Relaxed structures from a DFT study of Be on Al's site in Al2O3 (R-3c)

They can include metastable forms and reference structures, such as a clean host or a free molecule. Learned potentials proposed many of the starting structures, and made any amorphous part.

A periodic cell (Al75BeO114, charge -1), relaxed in r2SCAN:
190
Lattice="4.7594 10.9914 -4.332 7.1392 -9.6175 -4.332 -11.8986 -1.3739 -4.332" pbc="T T T"
O -0.731 -1.486 -11.913
O 1.65 0.109 -11.906
O -0.925 1.373 -11.911
Al -0.003 -0.002 -11.064
Al -0.005 -2.75 -10.587
Al -2.381 1.374 -10.585
Al 2.379 1.374 -10.573
O 3.102 -2.863 -9.754
O 0.725 -1.267 -9.751
O 5.493 -1.264 -9.751
O -1.462 -0.004 -9.751
O 3.304 -0.002 -9.753
O 0.725 1.261 -9.753
O 5.493 1.262 -9.751
O -1.652 2.866 -9.754
O 3.109 2.863 -9.753
O 0.919 4.126 -9.751
O -1.652 -5.385 -9.744
O -3.839 -4.122 -9.745
O 0.917 -4.125 -9.749
O -1.654 -2.859 -9.744
O -4.033 -1.264 -9.743
O -4.031 1.263 -9.746
O -3.838 4.126 -9.749
O -1.652 5.389 -9.749
Al -4.761 -5.496 -8.905
Al -0.002 -5.496 -8.903
Al -2.381 -1.369 -8.901
Al 2.377 -1.368 -8.901
Al 7.135 -1.377 -8.901
Al -4.764 2.749 -8.909
Al 0.006 2.747 -8.901
Al 4.755 2.742 -8.901
Al -2.38 6.87 -8.903
Al -4.76 -8.244 -8.421
Al -2.381 -4.119 -8.421
Al 2.381 -4.122 -8.425
Al -4.778 -0.009 -8.423
Al 0.012 0.008 -8.408
Al 4.746 0.007 -8.408
Al 9.516 -0.002 -8.421
Al -2.381 4.12 -8.425
Al 2.38 4.107 -8.408
Al -4.76 8.243 -8.421
O -0.92 -9.617 -7.574
O -3.111 -8.354 -7.574
O -5.489 -6.756 -7.582
O -0.729 -6.756 -7.579
O -3.302 -5.494 -7.581
O 1.459 -5.497 -7.582
O -5.489 -4.23 -7.58
O -0.729 -4.23 -7.58
O 4.034 -4.242 -7.585
O -3.112 -2.635 -7.579
O 1.647 -2.647 -7.583
O 6.415 -2.644 -7.58
O -5.701 -1.365 -7.571
O -0.924 -1.372 -7.578
O 3.847 -1.404 -7.617
O 8.597 -1.377 -7.579
O -3.118 -0.113 -7.58
O 1.654 -0.12 -7.592
O 6.408 -0.114 -7.578
O -5.498 1.483 -7.581
O -0.76 1.492 -7.617
O 4.036 1.492 -7.592
O 8.787 1.484 -7.58
O -3.311 2.749 -7.585
O 1.448 2.749 -7.592
O 6.227 2.75 -7.583
O -5.496 4.011 -7.583
O -0.737 4.018 -7.583
O 4.051 4.034 -7.617
O 8.789 4.012 -7.582
O -7.872 5.605 -7.58
O -3.111 5.606 -7.582
O 1.653 5.607 -7.578
O -5.684 6.868 -7.582
O -0.92 6.868 -7.58
O -3.108 8.13 -7.579
Al -7.14 -6.866 -6.741
Al -2.381 -6.867 -6.732
Al 2.382 -6.872 -6.741
Al 9.513 -2.757 -6.741
Al -4.765 -2.739 -6.741
Al 0.003 -2.743 -6.735
Al 4.76 -2.749 -6.743
Al -7.148 1.368 -6.742
Al -2.381 1.373 -6.743
Al 7.133 1.374 -6.735
Al -4.763 5.494 -6.741
Al 0.002 5.49 -6.735
Al 4.759 5.497 -6.743
Al -2.378 9.616 -6.732
Al 2.379 1.374 -6.581
Al 2.383 -9.621 -6.255
Al -4.759 -5.492 -6.255
Al 0 -5.496 -6.253
Al 4.764 -5.499 -6.259
Al -7.142 -1.374 -6.259
Al 2.385 -1.37 -6.269
Al -9.519 2.745 -6.259
Al -4.765 2.745 -6.259
Al 0 2.741 -6.269
Al 4.753 2.751 -6.269
Al -2.381 6.869 -6.253
Al 7.139 6.875 -6.259
Al -2.374 -1.365 -6.247
Al 7.128 -1.373 -6.247
Al 2.384 6.859 -6.248
O 3.134 0.053 -5.493
O 0.858 1.38 -5.493
O 3.145 2.688 -5.493
O 3.113 -8.135 -5.417
O 0.928 -6.873 -5.422
O 5.682 -6.871 -5.412
O -1.653 -5.603 -5.419
O 3.112 -5.609 -5.417
O 7.868 -5.609 -5.41
O -8.79 -4.009 -5.412
O -4.03 -4.008 -5.412
O 0.729 -4.011 -5.414
O 5.492 -4.014 -5.418
O 3.303 -2.761 -5.425
O -6.218 -2.747 -5.412
O -1.458 -2.745 -5.412
O -8.788 -1.485 -5.398
O -4.03 -1.484 -5.413
O 0.735 -1.485 -5.407
O 5.482 -1.483 -5.409
O -6.412 0.112 -5.41
O -1.646 0.115 -5.409
O -8.599 1.376 -5.398
O -3.843 1.372 -5.418
O 5.677 1.379 -5.407
O -6.412 2.636 -5.412
O -1.664 2.641 -5.425
O -4.034 4.231 -5.417
O 0.726 4.228 -5.407
O 5.498 4.242 -5.425
O -1.459 5.495 -5.414
O 3.301 5.489 -5.409
O 0.731 6.757 -5.412
O 5.488 6.764 -5.418
O 3.109 8.354 -5.413
O 0.923 9.615 -5.412
Al 4.76 -8.245 -4.571
Al -2.376 -4.124 -4.569
Al 2.382 -4.119 -4.577
Al -9.519 0 -4.55
Al -4.76 0.001 -4.573
Al 4.67 0.035 -4.589
Al 0.075 0.059 -4.589
Al 2.393 4.027 -4.589
Al -2.379 4.118 -4.577
Al 4.76 8.243 -4.573
Al 2.379 -6.869 -4.093
Al -4.757 -2.749 -4.089
Al 0.001 -2.728 -4.091
Al 4.759 -2.732 -4.098
Al -7.14 1.374 -4.089
Al -2.367 1.366 -4.098
Al 0.016 5.484 -4.091
Al 4.745 5.488 -4.098
Be 2.379 1.374 -3.527
O 1.656 -5.377 -3.253
O 3.841 -4.116 -3.251
O -5.487 1.261 -3.25
O -3.106 2.853 -3.251
O -0.919 -4.114 -3.248
O -3.107 -2.858 -3.247
O 1.653 -2.851 -3.249
O -5.487 -1.264 -3.249
O -0.713 -1.251 -3.239
O 4.023 -1.263 -3.243
O -3.299 -0.002 -3.248
O 1.487 0.05 -3.214
O -0.726 1.268 -3.243
O 3.972 1.263 -3.214
O 1.679 2.808 -3.214
O -0.916 4.115 -3.249
O 3.841 4.116 -3.243
O 1.652 5.364 -3.239
Al -2.37 -1.374 -2.409
Al 2.379 -1.364 -2.41
Al 0.009 2.743 -2.41
Al 0.001 0.002 -1.927
O 0.922 -1.373 -1.078
O -1.651 -0.112 -1.08
O 0.728 1.483 -1.066
